Relaxed structures: Fd-3m NdMg2(110) on P6/mmm TaB2(10-11)

1 cell of NdMg2(110) on 4 of TaB2(10-11), with [1-10] along [1-210]; the film is strained by +0.7% and −1.7% in the plane and +0.3% along its normal. The learned potential PET-MAD placed the film on the substrate, for up to three pairs of terminations. DFT then relaxed up to 6 Å on each side of the interface, with the rest of the substrate held and the rest of the film rigid, and the same atoms of each slab alone.

The interface (48 B, 16 Mg, 8 Nd and 24 Ta atoms), relaxed in r2SCAN+rVV10:
96
Lattice="-6.1639 0 0 0 -8.5047 0 0 0 38.4" pbc="T T F"
B -6.162 -6.666 7.293
B -3.08 -6.666 7.293
B -4.621 -2.414 7.293
B -1.539 -2.414 7.293
B -4.622 -6.013 7.568
B -1.54 -6.013 7.568
B -6.163 -1.761 7.568
B -3.081 -1.761 7.568
Ta -4.622 -8.447 7.699
Ta -1.54 -8.447 7.699
Ta -6.163 -4.194 7.699
Ta -3.081 -4.194 7.699
B -4.622 -4.918 9.335
B -1.54 -4.918 9.335
B -6.163 -0.666 9.335
B -3.081 -0.666 9.335
Ta -6.162 -6.734 9.69
Ta -3.08 -6.734 9.69
Ta -4.622 -2.481 9.69
Ta -1.54 -2.481 9.69
B -3.082 -4.327 10.013
B 0 -4.327 10.013
B -4.623 -0.075 10.013
B -1.541 -0.075 10.013
B -4.623 -7.432 11.405
B -1.541 -7.432 11.405
B -3.082 -3.18 11.405
B 0 -3.18 11.405
Ta -4.623 -5.023 11.747
Ta -1.541 -5.023 11.747
Ta -3.082 -0.771 11.747
Ta 0 -0.771 11.747
B -3.082 -6.873 12.096
B 0 -6.873 12.096
B -4.623 -2.62 12.096
B -1.541 -2.62 12.096
B -3.082 -5.756 13.481
B 0 -5.756 13.481
B -4.623 -1.504 13.481
B -1.541 -1.504 13.481
Ta -4.626 -7.595 13.825
Ta -1.538 -7.595 13.825
Ta -3.082 -3.336 13.825
Ta 0 -3.336 13.813
B -4.627 -5.192 14.178
B -1.537 -5.192 14.178
B -3.082 -0.936 14.18
B 0 -0.938 14.188
B -3.082 -8.279 15.569
B 0 -8.3 15.599
B -4.622 -4.035 15.564
B -1.542 -4.035 15.564
Ta -3.082 -5.889 15.87
Ta 0 -5.89 15.911
Ta -4.625 -1.634 15.906
Ta -1.539 -1.634 15.906
B -3.082 -3.448 16.233
B -4.633 -7.713 16.257
B -1.531 -7.713 16.256
B 0 -3.468 16.253
B -4.631 -6.577 17.748
B -1.534 -6.577 17.748
B -3.082 -2.317 17.756
B 0 -2.347 17.754
Ta -3.082 -8.384 17.864
Ta -4.587 -4.169 17.88
Ta -1.577 -4.169 17.88
Ta 0 -8.43 17.97
B -3.082 -5.989 18.284
B -4.634 -1.764 18.327
B -1.53 -1.764 18.327
B 0 -5.967 18.368
Mg -4.609 -6.638 20.197
Mg -1.558 -6.636 20.197
Nd -0.001 -3.248 20.435
Nd -3.083 -1.489 20.513
Mg -3.085 -4.532 21.82
Mg -0.003 -0.157 21.859
Nd -3.086 -7.568 23.447
Nd -0.004 -5.564 23.435
Mg -4.63 -2.328 23.482
Mg -1.542 -2.328 23.482
Mg -3.088 -4.463 24.956
Mg -0.004 -0.189 24.957
Mg -4.626 -6.576 26.512
Mg -1.545 -6.574 26.513
Nd -0.011 -3.391 26.525
Nd -3.084 -1.252 26.529
Mg -3.086 -4.472 28.061
Mg -0.004 -0.177 28.057
Nd -3.098 -7.627 29.586
Nd -6.161 -5.527 29.589
Mg -4.632 -2.33 29.607
Mg -1.551 -2.324 29.603
Mg -3.083 -4.575 31.096
Mg -0.008 -0.081 31.093

The strained slab of Fd-3m NdMg2(110) alone (16 Mg and 8 Nd atoms), relaxed in r2SCAN+rVV10:
24
Lattice="-6.1639 0 0 0 -8.5047 0 0 0 24" pbc="T T F"
Mg -4.633 -6.643 6.698
Mg -1.551 -6.644 6.698
Nd -0.011 -3.514 6.862
Nd -3.091 -1.27 6.858
Mg -3.092 -4.469 8.078
Mg -0.01 -0.313 8.076
Nd -3.093 -7.682 9.643
Nd -0.008 -5.6 9.644
Mg -4.632 -2.388 9.706
Mg -1.551 -2.388 9.706
Mg -3.092 -4.519 11.212
Mg -0.009 -0.258 11.211
Mg -4.63 -6.641 12.751
Mg -1.549 -6.64 12.751
Nd -0.015 -3.456 12.764
Nd -3.088 -1.317 12.768
Mg -3.09 -4.538 14.299
Mg -0.008 -0.243 14.296
Nd -3.102 -7.693 15.825
Nd -0.002 -5.592 15.827
Mg -4.636 -2.396 15.845
Mg -1.555 -2.389 15.841
Mg -3.087 -4.64 17.335
Mg -0.012 -0.147 17.331

The interface (48 B, 16 Mg, 8 Nd and 24 Ta atoms), relaxed in r2SCAN+rVV10:
96
Lattice="-6.1639 0 0 0 -8.5047 0 0 0 35.84" pbc="T T F"
B -6.162 -6.666 6.534
B -3.08 -6.666 6.534
B -4.621 -2.414 6.534
B -1.539 -2.414 6.534
B -4.622 -6.013 6.809
B -1.54 -6.013 6.809
B -6.163 -1.761 6.809
B -3.081 -1.761 6.809
Ta -4.622 -8.447 6.94
Ta -1.54 -8.447 6.94
Ta -6.163 -4.194 6.94
Ta -3.081 -4.194 6.94
B -4.622 -4.918 8.575
B -1.54 -4.918 8.575
B -6.163 -0.666 8.575
B -3.081 -0.666 8.575
Ta -6.162 -6.734 8.931
Ta -3.08 -6.734 8.931
Ta -4.622 -2.481 8.931
Ta -1.54 -2.481 8.931
B -3.082 -4.327 9.254
B 0 -4.327 9.254
B -4.623 -0.075 9.254
B -1.541 -0.075 9.254
B -4.623 -7.432 10.646
B -1.541 -7.432 10.646
B -3.082 -3.18 10.646
B 0 -3.18 10.646
Ta -4.623 -5.023 10.988
Ta -1.541 -5.023 10.988
Ta -3.082 -0.771 10.988
Ta 0 -0.771 10.988
B -3.082 -6.873 11.337
B 0 -6.873 11.337
B -4.623 -2.62 11.337
B -1.541 -2.62 11.337
B -3.082 -5.756 12.722
B 0 -5.756 12.722
B -4.623 -1.504 12.722
B -1.541 -1.504 12.722
Ta -4.625 -7.586 13.058
Ta -1.543 -7.585 13.057
Ta -3.081 -3.343 13.066
Ta -0.002 -3.347 13.069
B -4.624 -5.19 13.434
B -1.542 -5.188 13.428
B -6.163 -0.939 13.41
B -3.079 -0.942 13.417
B -3.085 -8.286 14.789
B -0.006 -8.281 14.779
B -4.625 -4.041 14.842
B -1.536 -4.046 14.844
Ta -0.012 -5.882 15.146
Ta -4.628 -1.652 15.12
Ta -1.536 -1.64 15.129
Ta -3.083 -5.889 15.154
B -4.628 -7.702 15.457
B -1.549 -7.7 15.479
B -6.162 -3.471 15.529
B -3.075 -3.48 15.517
B -4.639 -6.574 16.945
B -3.051 -2.322 16.925
B -6.144 -2.32 17.023
Ta -3.108 -8.425 17.086
Ta -0.005 -8.409 17.064
B -1.559 -6.601 17.064
Ta -4.62 -4.152 17.214
Ta -1.531 -4.156 17.216
B -4.592 -1.728 17.499
B -1.502 -1.685 17.548
B -0.02 -6.03 17.632
B -3.105 -6.035 17.651
Mg -4.691 -7.242 19.205
Mg -2.887 -2.161 19.271
Nd -1.649 -7.684 19.892
Nd -5.795 -1.756 19.855
Mg -0.255 -4.796 19.987
Mg -3.36 -4.81 20.087
Mg -5.063 -6.791 21.89
Mg -2.007 -2.768 21.899
Mg -3.526 -0.505 23.165
Mg -0.451 -0.507 23.248
Nd -1.977 -5.811 23.289
Nd -5.037 -3.698 23.274
Mg -5.049 -6.892 24.815
Mg -1.967 -2.64 24.815
Mg -3.507 -4.769 26.327
Mg -0.426 -4.766 26.327
Nd -1.972 -7.905 26.438
Nd -5.054 -1.629 26.434
Mg -5.048 -6.841 27.948
Mg -1.965 -2.701 27.956
Nd -1.974 -5.879 29.226
Nd -5.046 -3.667 29.232
Mg -3.516 -0.523 29.358
Mg -0.432 -0.514 29.356

The strained slab of Fd-3m NdMg2(110) alone (16 Mg and 8 Nd atoms), relaxed in r2SCAN+rVV10:
24
Lattice="-6.1639 0 0 0 -8.5047 0 0 0 24" pbc="T T F"
Mg -5.084 -7.192 6.686
Mg -2.008 -2.437 6.686
Mg -3.547 -4.814 8.102
Mg -0.464 -4.814 8.102
Nd -2.004 -7.989 8.343
Nd -5.089 -1.64 8.343
Mg -5.087 -6.919 9.722
Mg -2.005 -2.709 9.723
Nd -2.005 -5.825 11.221
Nd -5.085 -3.801 11.225
Mg -3.546 -0.561 11.306
Mg -0.465 -0.561 11.306
Mg -5.086 -6.94 12.797
Mg -2.004 -2.687 12.797
Mg -3.544 -4.816 14.308
Mg -0.463 -4.814 14.309
Nd -2.008 -7.952 14.419
Nd -5.09 -1.677 14.415
Mg -5.085 -6.889 15.93
Mg -2.002 -2.749 15.937
Nd -2.01 -5.927 17.207
Nd -5.083 -3.715 17.214
Mg -3.552 -0.57 17.339
Mg -0.468 -0.562 17.337

The interface (48 B, 16 Mg, 8 Nd and 24 Ta atoms), relaxed in r2SCAN+rVV10:
96
Lattice="-6.1639 0 0 0 -8.5047 0 0 0 38.4" pbc="T T F"
B -6.162 -6.666 7.152
B -3.08 -6.666 7.152
B -4.621 -2.414 7.152
B -1.539 -2.414 7.152
B -4.622 -6.013 7.427
B -1.54 -6.013 7.427
B -6.163 -1.761 7.427
B -3.081 -1.761 7.427
Ta -4.622 -8.447 7.557
Ta -1.54 -8.447 7.557
Ta -6.163 -4.194 7.557
Ta -3.081 -4.194 7.557
B -4.622 -4.918 9.193
B -1.54 -4.918 9.193
B -6.163 -0.666 9.193
B -3.081 -0.666 9.193
Ta -6.162 -6.734 9.548
Ta -3.08 -6.734 9.548
Ta -4.622 -2.481 9.548
Ta -1.54 -2.481 9.548
B -3.082 -4.327 9.872
B 0 -4.327 9.872
B -4.623 -0.075 9.872
B -1.541 -0.075 9.872
B -4.623 -7.432 11.263
B -1.541 -7.432 11.263
B -3.082 -3.18 11.263
B 0 -3.18 11.263
Ta -4.623 -5.023 11.605
Ta -1.541 -5.023 11.605
Ta -3.082 -0.771 11.605
Ta 0 -0.771 11.605
B -3.082 -6.873 11.954
B 0 -6.873 11.954
B -4.623 -2.62 11.954
B -1.541 -2.62 11.954
B -3.082 -5.756 13.339
B 0 -5.756 13.339
B -4.623 -1.504 13.339
B -1.541 -1.504 13.339
Ta -4.621 -7.602 13.683
Ta -1.542 -7.601 13.683
Ta -3.082 -3.335 13.678
Ta 0 -3.344 13.68
B -4.622 -5.197 14.04
B -1.542 -5.197 14.04
B -3.082 -0.937 14.044
B 0 -0.935 14.047
B -4.621 -4.036 15.416
B -1.543 -4.036 15.416
B -3.082 -8.285 15.459
B 0 -8.28 15.455
Ta 0 -5.893 15.728
Ta -3.082 -5.889 15.753
Ta -4.616 -1.625 15.759
Ta -1.548 -1.625 15.759
B -4.617 -7.708 16.137
B -1.547 -7.708 16.137
B -3.082 -3.455 16.109
B 0 -3.445 16.074
B 0 -2.314 17.512
B -3.082 -2.341 17.643
Ta -4.637 -4.174 17.726
Ta -1.527 -4.174 17.726
Ta -3.082 -8.398 17.802
Ta 0 -8.396 17.802
B -4.606 -6.582 17.782
B -1.558 -6.582 17.784
B 0 -5.964 18.035
B -4.618 -1.762 18.219
B -1.546 -1.762 18.219
B -3.082 -5.94 18.271
Mg 0 -2.731 19.773
Nd -3.082 -3.27 20.422
Nd -6.163 -5.796 20.549
Mg -4.628 -0.25 20.478
Mg -1.536 -0.249 20.478
Mg -3.082 -6.635 22.138
Mg 0 -2.175 22.405
Mg -4.619 -4.467 23.641
Mg -1.546 -4.467 23.641
Nd -3.082 -1.234 23.677
Nd 0.001 -7.617 23.794
Mg -3.082 -6.599 25.253
Mg 0 -2.346 25.253
Nd -0.006 -5.551 26.813
Mg -4.634 -0.237 26.799
Mg -1.528 -0.232 26.798
Nd -3.086 -3.376 26.898
Mg -3.085 -6.669 28.326
Mg -0.001 -2.357 28.42
Nd -3.078 -1.352 29.749
Nd -0.009 -7.726 29.881
Mg -4.634 -4.56 29.879
Mg -1.544 -4.558 29.882
Mg -3.087 -6.824 31.331

The strained slab of Fd-3m NdMg2(110) alone (16 Mg and 8 Nd atoms), relaxed in r2SCAN+rVV10:
24
Lattice="-6.1639 0 0 0 -8.5047 0 0 0 25.6" pbc="T T F"
Mg -0.001 -2.493 6.763
Nd -3.083 -3.389 8.247
Mg -4.615 -0.205 8.17
Mg -1.55 -0.205 8.171
Nd -0.001 -5.536 8.424
Mg -3.082 -6.576 9.671
Mg 0 -2.34 9.761
Nd -6.163 -7.63 11.243
Nd -3.082 -1.278 11.185
Mg -4.606 -4.447 11.278
Mg -1.559 -4.447 11.279
Mg -3.081 -6.567 12.788
Mg -6.163 -2.315 12.788
Nd -0.005 -5.52 14.347
Mg -4.633 -0.206 14.334
Mg -1.527 -0.201 14.333
Nd -3.085 -3.345 14.432
Mg -3.083 -6.638 15.86
Mg 0.001 -2.326 15.955
Nd -3.077 -1.321 17.283
Nd -0.008 -7.694 17.415
Mg -4.633 -4.529 17.414
Mg -1.543 -4.527 17.416
Mg -3.086 -6.792 18.865
